Relaxed structures from a DFT study of a vacancy of Si next to interstitial H in Si2N2O (Cmc21)

They can include metastable forms, forms that only their symmetry keeps from distorting, and reference structures, such as a clean host or a free molecule. Many lattices were held, and may come from another functional. Learned potentials proposed many of the starting structures, and made any amorphous part.

A supercell with the defect (1 H, 32 N, 16 O and 31 Si atoms, charge -3), relaxed in r2SCAN:
80
Lattice="8.8847 5.501 0 4.4423 -8.2515 4.8559 4.4423 2.7505 -9.7118" pbc="T T T"
Si 7.294 -0.821 -7.279
Si 6 1.939 -7.279
Si 11.806 1.916 -7.279
Si 10.454 4.678 -7.294
O 8.883 4.362 -6.972
O 4.46 1.621 -6.929
N 6.979 0.715 -6.543
N 10.866 0.67 -6.52
N 6.387 3.449 -6.539
N 11.356 3.409 -6.535
N 15.242 3.478 -6.543
N 10.86 6.161 -6.515
H 8.151 -4.449 -5.09
Si 7.329 0.823 -4.858
Si 6.027 3.577 -4.859
Si 11.767 3.622 -4.873
Si 10.445 6.324 -4.871
Si 5.965 -1.946 -4.843
Si 11.797 -1.922 -4.848
Si 10.5 0.842 -4.847
O 13.289 4.13 -4.731
O 8.946 -4.13 -4.582
O 13.351 -1.574 -4.637
O 8.917 1.165 -4.619
N 11.448 -3.436 -4.095
N 15.963 -0.846 -4.106
N 6.946 -0.672 -4.114
N 10.85 -0.676 -4.094
N 6.397 2.062 -4.111
N 11.442 2.088 -4.095
N 15.012 2.129 -4.092
N 10.785 4.813 -4.099
Si 5.987 -3.592 -2.498
Si 16.212 -0.823 -2.509
Si 11.765 -3.558 -2.41
Si 7.289 -0.854 -2.444
Si 10.45 -0.816 -2.42
Si 6.024 1.94 -2.429
Si 11.785 1.931 -2.402
Si 10.432 4.661 -2.424
O 8.878 -1.15 -2.195
O 4.441 1.586 -2.208
O 8.896 4.233 -2.201
O 13.309 1.569 -2.013
N 6.92 -4.83 -1.686
N 11.377 -2.049 -1.66
N 1.946 0.669 -1.673
N 6.928 0.666 -1.682
N 10.78 0.716 -1.688
N 6.378 3.437 -1.692
N 11.413 3.454 -1.672
N 6.394 -2.082 -1.646
Si 7.305 -4.694 -0.038
Si 2.871 -1.906 0.007
Si 6.029 -1.944 0.005
Si 11.734 -1.916 0.045
Si 7.275 0.814 -0.002
Si 10.42 0.838 0.002
Si 1.552 0.866 0.004
Si 6.082 3.611 0.017
O 8.884 -4.369 0.239
O 13.319 -1.564 0.219
O 8.845 1.192 0.236
O 4.451 -1.598 0.28
N 11.419 -3.468 0.724
N 10.781 -0.659 0.733
N 6.275 1.985 0.724
N 11.366 2.084 0.749
N 6.93 -6.19 0.757
N 6.398 -3.451 0.766
N 1.932 -0.665 0.753
N 6.973 -0.714 0.759
Si 7.307 -6.341 2.423
Si 6.024 -3.585 2.434
Si 11.772 -3.521 2.463
Si 10.548 -0.856 2.485
O 4.443 -3.878 2.656
O 8.923 -1.144 2.688
N 11.569 -2.006 3.026
N 6.937 -4.833 3.193

A supercell with the defect (1 H, 32 N, 16 O and 31 Si atoms, charge -3), relaxed in HSE06:
80
Lattice="8.8847 5.501 0 4.4423 -8.2515 4.8559 4.4423 2.7505 -9.7118" pbc="T T T"
Si 7.293 -0.819 -7.278
Si 6.003 1.941 -7.278
Si 11.803 1.919 -7.276
Si 10.458 4.682 -7.291
O 8.884 4.382 -6.982
O 4.46 1.638 -6.942
N 6.97 0.713 -6.539
N 10.877 0.667 -6.515
N 6.399 3.445 -6.534
N 11.344 3.406 -6.53
N 15.253 3.476 -6.538
N 10.872 6.157 -6.507
H 8.16 -4.46 -5.109
Si 7.328 0.823 -4.857
Si 6.028 3.574 -4.859
Si 11.765 3.62 -4.871
Si 10.447 6.321 -4.868
Si 5.968 -1.945 -4.841
Si 11.793 -1.924 -4.847
Si 10.502 0.84 -4.845
O 13.349 -1.594 -4.65
O 13.289 4.112 -4.739
O 8.951 -4.148 -4.598
O 8.918 1.149 -4.629
N 11.439 -3.432 -4.089
N 15.943 -0.842 -4.097
N 6.935 -0.666 -4.11
N 10.86 -0.673 -4.088
N 6.408 2.065 -4.107
N 11.432 2.091 -4.091
N 15.031 2.138 -4.083
N 10.797 4.816 -4.094
Si 5.991 -3.588 -2.493
Si 16.208 -0.821 -2.505
Si 11.763 -3.555 -2.407
Si 7.286 -0.852 -2.444
Si 10.452 -0.814 -2.419
Si 6.027 1.941 -2.428
Si 11.782 1.933 -2.401
Si 10.435 4.663 -2.422
O 8.877 -1.133 -2.207
O 4.442 1.605 -2.221
O 8.897 4.25 -2.213
O 13.309 1.587 -2.022
N 6.909 -4.833 -1.679
N 11.365 -2.052 -1.654
N 1.961 0.665 -1.669
N 6.916 0.662 -1.678
N 10.791 0.712 -1.683
N 6.39 3.432 -1.687
N 11.401 3.45 -1.666
N 6.406 -2.084 -1.64
Si 7.303 -4.696 -0.035
Si 2.87 -1.909 0.009
Si 6.031 -1.946 0.008
Si 11.732 -1.918 0.048
Si 7.273 0.811 -0.001
Si 10.422 0.837 0.002
Si 1.56 0.864 0.005
Si 6.082 3.607 0.018
O 8.884 -4.388 0.231
O 13.319 -1.584 0.212
O 8.846 1.174 0.224
O 4.452 -1.615 0.271
N 11.408 -3.466 0.727
N 10.791 -0.655 0.737
N 6.287 1.988 0.73
N 6.917 -6.186 0.763
N 6.41 -3.447 0.771
N 1.944 -0.663 0.757
N 6.962 -0.711 0.765
N 11.355 2.087 0.754
Si 7.305 -6.338 2.424
Si 6.027 -3.583 2.436
Si 11.769 -3.521 2.462
Si 10.548 -0.852 2.484
O 4.444 -3.861 2.645
O 8.922 -1.123 2.677
N 11.557 -2.009 3.025
N 6.924 -4.837 3.199

A supercell with the defect (1 H, 32 N, 16 O and 31 Si atoms, charge -3), relaxed in PBEsol:
80
Lattice="8.8847 5.501 0 4.4423 -8.2515 4.8559 4.4423 2.7505 -9.7118" pbc="T T T"
Si 7.299 -0.819 -7.277
Si 5.993 1.939 -7.278
Si 11.822 1.905 -7.279
Si 10.451 4.67 -7.296
O 8.881 4.328 -6.961
O 4.456 1.595 -6.906
N 6.994 0.725 -6.547
N 10.861 0.67 -6.524
N 11.376 3.407 -6.543
N 6.369 3.456 -6.535
N 15.226 3.487 -6.545
N 10.847 6.162 -6.526
H 17.01 1.082 -5.313
Si 7.336 0.832 -4.857
Si 11.775 3.627 -4.874
Si 10.446 6.327 -4.874
Si 5.956 -1.938 -4.839
Si 11.791 -1.922 -4.844
Si 10.501 0.849 -4.845
Si 6.023 3.587 -4.85
O 8.893 -4.124 -4.67
O 13.289 4.176 -4.716
O 13.346 -1.56 -4.605
O 8.92 1.198 -4.601
N 11.428 -3.438 -4.095
N 15.983 -0.841 -4.126
N 6.962 -0.675 -4.119
N 10.837 -0.675 -4.095
N 6.387 2.064 -4.111
N 11.462 2.087 -4.097
N 14.981 2.112 -4.113
N 10.765 4.805 -4.11
Si 5.982 -3.599 -2.506
Si 16.215 -0.827 -2.518
Si 11.762 -3.562 -2.41
Si 7.295 -0.859 -2.444
Si 10.449 -0.82 -2.415
Si 6.024 1.938 -2.425
Si 11.794 1.925 -2.398
Si 10.431 4.653 -2.427
O 8.88 -1.185 -2.172
O 4.447 1.554 -2.186
O 8.898 4.196 -2.177
O 13.314 1.535 -1.988
N 6.935 -4.827 -1.696
N 6.379 -2.083 -1.656
N 11.394 -2.046 -1.656
N 1.942 0.664 -1.685
N 6.951 0.67 -1.686
N 10.768 0.719 -1.687
N 6.358 3.447 -1.693
N 11.432 3.457 -1.676
Si 7.309 -4.69 -0.041
Si 2.873 -1.89 0.01
Si 6.024 -1.94 0.004
Si 7.285 0.816 0
Si 10.421 0.845 0.01
Si 1.512 0.877 -0.01
Si 6.077 3.611 0.023
Si 11.743 -1.908 0.053
O 13.325 -1.529 0.24
O 8.882 -4.334 0.265
O 4.453 -1.56 0.302
O 8.849 1.223 0.264
N 6.951 -6.195 0.749
N 11.429 -3.461 0.74
N 1.908 -0.658 0.748
N 10.774 -0.659 0.744
N 6.258 1.977 0.716
N 11.383 2.088 0.746
N 6.381 -3.456 0.759
N 6.998 -0.723 0.753
Si 7.315 -6.35 2.422
Si 6.023 -3.592 2.435
Si 11.782 -3.523 2.48
Si 10.558 -0.856 2.499
O 4.444 -3.904 2.681
O 8.938 -1.188 2.71
N 11.624 -1.986 3.053
N 6.951 -4.836 3.189

A supercell with the defect (1 H, 32 N, 16 O and 31 Si atoms, charge -3), relaxed in RPBE:
80
Lattice="8.8847 5.501 0 4.4423 -8.2515 4.8559 4.4423 2.7505 -9.7118" pbc="T T T"
Si 7.298 -0.834 -7.278
Si 5.984 1.927 -7.28
Si 11.824 1.894 -7.281
Si 10.441 4.657 -7.3
O 4.456 1.544 -6.891
O 8.88 4.269 -6.939
N 7.015 0.724 -6.558
N 11.404 3.412 -6.553
N 6.34 3.459 -6.55
N 15.194 3.485 -6.555
N 10.827 0.675 -6.535
N 10.815 6.165 -6.539
H 8.161 -4.37 -5.197
Si 7.335 0.835 -4.86
Si 6.013 3.593 -4.857
Si 11.778 3.635 -4.874
Si 10.434 6.336 -4.878
Si 5.947 -1.938 -4.84
Si 11.807 -1.908 -4.847
Si 10.488 0.855 -4.848
O 13.286 4.211 -4.691
O 8.921 -4.049 -4.609
O 13.353 -1.494 -4.587
O 8.913 1.241 -4.584
N 11.474 -3.442 -4.106
N 16.026 -0.857 -4.141
N 6.982 -0.685 -4.129
N 10.813 -0.681 -4.105
N 6.356 2.056 -4.124
N 11.474 2.084 -4.107
N 14.958 2.099 -4.128
N 10.739 4.803 -4.119
Si 5.973 -3.608 -2.515
Si 16.22 -0.842 -2.524
Si 11.771 -3.572 -2.41
Si 7.299 -0.868 -2.446
Si 10.443 -0.829 -2.418
Si 6.015 1.93 -2.428
Si 11.794 1.917 -2.403
Si 10.419 4.645 -2.428
O 8.88 -1.235 -2.158
O 4.444 1.502 -2.172
O 8.893 4.152 -2.167
O 13.308 1.489 -1.987
N 6.955 -4.825 -1.712
N 6.353 -2.08 -1.667
N 11.419 -2.042 -1.667
N 1.909 0.673 -1.691
N 6.972 0.674 -1.697
N 10.74 0.724 -1.698
N 6.33 3.451 -1.704
N 11.452 3.462 -1.686
Si 7.309 -4.682 -0.049
Si 2.875 -1.886 0.007
Si 6.017 -1.932 0
Si 7.285 0.825 -0.002
Si 1.524 0.888 -0.005
Si 10.409 0.852 0.006
Si 6.077 3.622 0.021
Si 11.743 -1.902 0.053
O 8.877 -4.285 0.273
O 4.45 -1.515 0.314
O 13.321 -1.479 0.253
O 8.844 1.272 0.278
N 6.971 -6.199 0.738
N 6.352 -3.461 0.748
N 11.453 -3.472 0.721
N 1.884 -0.664 0.738
N 7.018 -0.726 0.742
N 10.74 -0.667 0.73
N 6.226 1.972 0.705
N 11.401 2.082 0.737
Si 7.318 -6.358 2.418
Si 6.013 -3.602 2.432
Si 11.783 -3.528 2.472
Si 10.547 -0.872 2.494
O 4.439 -3.962 2.696
O 8.931 -1.247 2.725
N 11.639 -1.985 3.027
N 6.979 -4.829 3.179
